Relaxed surfaces of SbSSc2 (R-3m)

Miller indices refer to the conventional cell with roughly a = 3.9 Å, c = 18.9 Å. A slab's termination, or an adsorbate's site, needn't be the most stable one. Unless it was free, the lattice is the bulk crystal's, which may come from another functional.

A (10-14) slab (4 S, 4 Sb and 8 Sc atoms), relaxed in r2SCAN:
16
Lattice="3.8856 0 0 0 7.9108 0 0 0 23.4304" pbc="T T F"
Sb 1.943 2.15 7.262
S 1.943 6.159 7.578
Sc 0 4.273 7.66
Sc 0 0.105 7.856
Sc 1.943 6.293 10.232
S 0 0.164 10.394
Sc 1.943 1.947 10.369
Sb 0 4.108 10.384
S 1.943 2.021 13.036
Sb 1.943 5.988 13.046
Sc 0 0.238 13.061
Sc 0 3.803 13.199
Sc 1.943 2.08 15.574
Sc 1.943 5.823 15.77
S 0 3.937 15.853
Sb 0 0.035 16.169

A (10-14) slab with O added as an adsorbate (1 O, 8 S, 8 Sb and 16 Sc atoms), relaxed in r2SCAN with the first 16 atoms held:
33
Lattice="7.7711 0 0 0 7.9108 0 0 0 23.4304" pbc="T T F"
Sb 1.943 2.15 6.012
Sb 5.828 2.15 6.012
S 1.943 6.159 6.328
S 5.828 6.159 6.328
Sc 0 4.273 6.41
Sc 3.886 4.273 6.41
Sc 0 0.105 6.606
Sc 3.886 0.105 6.606
Sc 1.943 6.293 8.982
Sc 5.828 6.293 8.982
S 0 0.164 9.144
S 3.886 0.164 9.144
Sc 1.943 1.947 9.119
Sc 5.828 1.947 9.119
Sb 0 4.108 9.134
Sb 3.886 4.108 9.134
Sc 3.922 0.219 11.826
Sc 7.734 0.22 11.826
S 1.943 2.017 11.796
S 5.828 2.035 11.85
Sb 1.943 6.017 11.792
Sc 3.921 3.861 11.931
Sc 7.736 3.86 11.931
Sb 5.828 6.012 11.992
Sc 1.943 1.979 14.349
S 0.233 3.948 14.444
S 3.652 3.947 14.444
Sc 1.943 5.981 14.538
Sb 3.974 0.084 14.984
Sb 7.683 0.084 14.985
Sc 5.829 5.599 15.027
Sc 5.829 2.526 15.182
O 5.829 4.086 16.232

A (10-14) slab (8 S, 8 Sb and 16 Sc atoms), relaxed in r2SCAN with the first 16 atoms held:
32
Lattice="7.7711 0 0 0 7.9108 0 0 0 23.4304" pbc="T T F"
Sb 1.943 2.15 6.012
Sb 5.828 2.15 6.012
S 1.943 6.159 6.328
S 5.828 6.159 6.328
Sc 0 4.273 6.41
Sc 3.886 4.273 6.41
Sc 0 0.105 6.606
Sc 3.886 0.105 6.606
Sc 1.943 6.293 8.982
Sc 5.828 6.293 8.982
S 0 0.164 9.144
S 3.886 0.164 9.144
Sc 1.943 1.947 9.119
Sc 5.828 1.947 9.119
Sb 0 4.108 9.134
Sb 3.886 4.108 9.134
Sc 0 0.233 11.808
Sc 3.886 0.233 11.808
S 1.943 2.017 11.786
S 5.828 2.017 11.786
Sb 1.943 5.983 11.796
Sb 5.828 5.982 11.796
Sc 0 3.798 11.947
Sc 3.885 3.798 11.947
Sc 1.943 2.072 14.323
Sc 5.829 2.072 14.323
Sc 1.943 5.818 14.519
Sc 5.829 5.818 14.519
S 0 3.93 14.603
S 3.885 3.93 14.603
Sb 0 0.028 14.918
Sb 3.886 0.028 14.917
